Relaxed structures: Cmce Ga(001) on P63/mmc Dy(10-10)

5 cells of Ga(001) on 4 of Dy(10-10), with [010] along [1-210]; the film is strained by −0.3% and −4.3% in the plane and +1.8% along its normal. The learned potential PET-MAD placed the film on the substrate, for up to three pairs of terminations. DFT then relaxed up to 6 Å on each side of the interface, with the rest of the substrate held and the rest of the film rigid, and the same atoms of each slab alone.

The interface (Dy32Ga60), relaxed in r2SCAN+rVV10:
92
Lattice="-7.2398 0 0 -3.6199 -11.1267 0 0 0 38.4" pbc="T T F"
Dy -9.064 -6.955 7.054
Dy -5.444 -6.955 7.054
Dy -5.444 -1.392 7.054
Dy -1.824 -1.392 7.054
Dy -7.255 -9.741 8.163
Dy -3.635 -9.741 8.163
Dy -7.255 -4.178 8.163
Dy -3.635 -4.178 8.163
Dy -7.247 -6.956 10.14
Dy -3.627 -6.956 10.14
Dy -7.247 -1.392 10.14
Dy -3.627 -1.392 10.14
Dy -9.053 -9.738 11.223
Dy -5.434 -9.738 11.223
Dy -5.434 -4.175 11.223
Dy -1.814 -4.175 11.223
Dy -8.963 -6.94 13.245
Dy -5.404 -6.937 13.306
Dy -5.398 -1.422 13.438
Dy -1.777 -1.367 13.404
Dy -3.579 -9.857 14.372
Dy -7.246 -9.629 14.383
Dy -7.237 -4.245 14.445
Dy -3.531 -4.042 14.387
Dy -3.449 -6.942 15.918
Dy -3.566 -1.197 16.483
Dy -7.029 -6.959 16.627
Dy -7.217 -1.523 16.598
Dy -5.183 -9.552 17.369
Dy -5.154 -4.256 17.381
Dy -9.173 -9.451 17.636
Dy -1.875 -4.598 17.84
Ga -3.847 -6.905 18.739
Ga -3.335 -2.523 19.136
Ga -7.108 -0.155 19.247
Ga -8.478 -7.096 19.505
Ga -4.591 -0.414 19.517
Ga -6.946 -9.246 19.585
Ga -6.793 -5.143 19.593
Ga -8.021 -2.454 19.665
Ga -4.347 -4.657 20.147
Ga -4.471 -9.005 20.159
Ga -8.306 -4.328 21.503
Ga -4.596 -2.15 21.517
Ga -4.6 -6.775 21.581
Ga -1.067 -0.115 21.6
Ga -8.337 -8.594 21.653
Ga -7.08 -10.912 22.111
Ga -6.936 -6.51 22.249
Ga -6.922 -2.257 22.275
Ga -3.334 -8.996 22.439
Ga -3.307 -4.422 22.434
Ga -6.908 -8.854 23.823
Ga -3.278 -6.683 23.831
Ga -6.912 -4.415 23.829
Ga -3.279 -2.085 23.764
Ga -6.889 -0.075 23.81
Ga -8.234 -11.081 24.649
Ga -4.614 -8.856 24.649
Ga -8.234 -6.63 24.649
Ga -4.614 -4.405 24.649
Ga -0.994 -2.18 24.649
Ga -4.61 -11.078 26.097
Ga -8.23 -8.853 26.097
Ga -4.61 -6.628 26.097
Ga -8.23 -4.402 26.097
Ga -4.61 -2.177 26.097
Ga -6.905 -11.081 26.915
Ga -3.285 -8.856 26.915
Ga -6.905 -6.63 26.915
Ga -3.285 -4.405 26.915
Ga -6.905 -2.18 26.915
Ga -7.07 -8.9 28.525
Ga -3.45 -6.675 28.525
Ga -7.07 -4.45 28.525
Ga -3.45 -2.224 28.525
Ga -7.07 0.001 28.525
Ga -4.707 -8.918 29.142
Ga -8.327 -6.693 29.142
Ga -4.707 -4.468 29.142
Ga -1.087 -2.243 29.142
Ga -4.707 -0.017 29.142
Ga -6.693 -10.354 31.135
Ga -3.073 -8.129 31.135
Ga -6.693 -5.903 31.135
Ga -3.073 -3.678 31.135
Ga -6.693 -1.452 31.135
Ga -4.217 -10.433 31.19
Ga -7.837 -8.208 31.19
Ga -4.217 -5.982 31.19
Ga -7.837 -3.757 31.19
Ga -4.217 -1.532 31.19

The strained slab of Cmce Ga(001) alone (Ga60), relaxed in r2SCAN+rVV10:
60
Lattice="-7.2398 0 0 -3.6199 -11.1267 0 0 0 25.6" pbc="T T F"
Ga -7.66 -10.452 7.006
Ga -10.122 -10.382 7.036
Ga -6.502 -8.156 7.036
Ga -4.04 -8.227 7.006
Ga -7.66 -6.002 7.006
Ga -2.882 -5.931 7.036
Ga -4.04 -3.776 7.006
Ga -6.502 -3.706 7.036
Ga -7.66 -1.551 7.006
Ga -2.882 -1.48 7.036
Ga -4.634 -11.105 9.001
Ga -8.254 -8.88 9.001
Ga -4.634 -6.655 9.001
Ga -8.254 -4.429 9.001
Ga -4.634 -2.204 9.001
Ga -7.007 -11.095 9.631
Ga -3.387 -8.87 9.631
Ga -7.007 -6.644 9.631
Ga -3.387 -4.419 9.631
Ga -7.007 -2.194 9.631
Ga -10.416 -11.065 11.225
Ga -6.796 -8.839 11.225
Ga -3.176 -6.614 11.225
Ga -6.796 -4.389 11.225
Ga -3.176 -2.163 11.225
Ga -8.124 -11.073 12.081
Ga -4.504 -8.848 12.081
Ga -8.124 -6.622 12.081
Ga -4.504 -4.397 12.081
Ga -0.884 -2.171 12.081
Ga -4.501 -11.07 13.528
Ga -8.121 -8.845 13.528
Ga -4.501 -6.619 13.528
Ga -8.121 -4.394 13.528
Ga -4.501 -2.169 13.528
Ga -6.795 -11.073 14.345
Ga -3.175 -8.848 14.345
Ga -6.795 -6.622 14.345
Ga -3.175 -4.397 14.345
Ga -6.795 -2.171 14.345
Ga -10.58 -11.118 15.956
Ga -6.96 -8.892 15.956
Ga -3.341 -6.667 15.956
Ga -6.96 -4.442 15.956
Ga -3.341 -2.216 15.956
Ga -4.597 -8.91 16.573
Ga -8.217 -6.685 16.573
Ga -4.597 -4.46 16.573
Ga -0.977 -2.234 16.573
Ga -4.597 -0.009 16.573
Ga -4.107 -10.425 18.621
Ga -6.583 -10.346 18.566
Ga -7.727 -8.2 18.621
Ga -2.963 -8.12 18.566
Ga -4.107 -5.974 18.621
Ga -6.583 -5.895 18.566
Ga -7.727 -3.749 18.621
Ga -2.963 -3.67 18.566
Ga -4.107 -1.524 18.621
Ga -6.583 -1.444 18.566
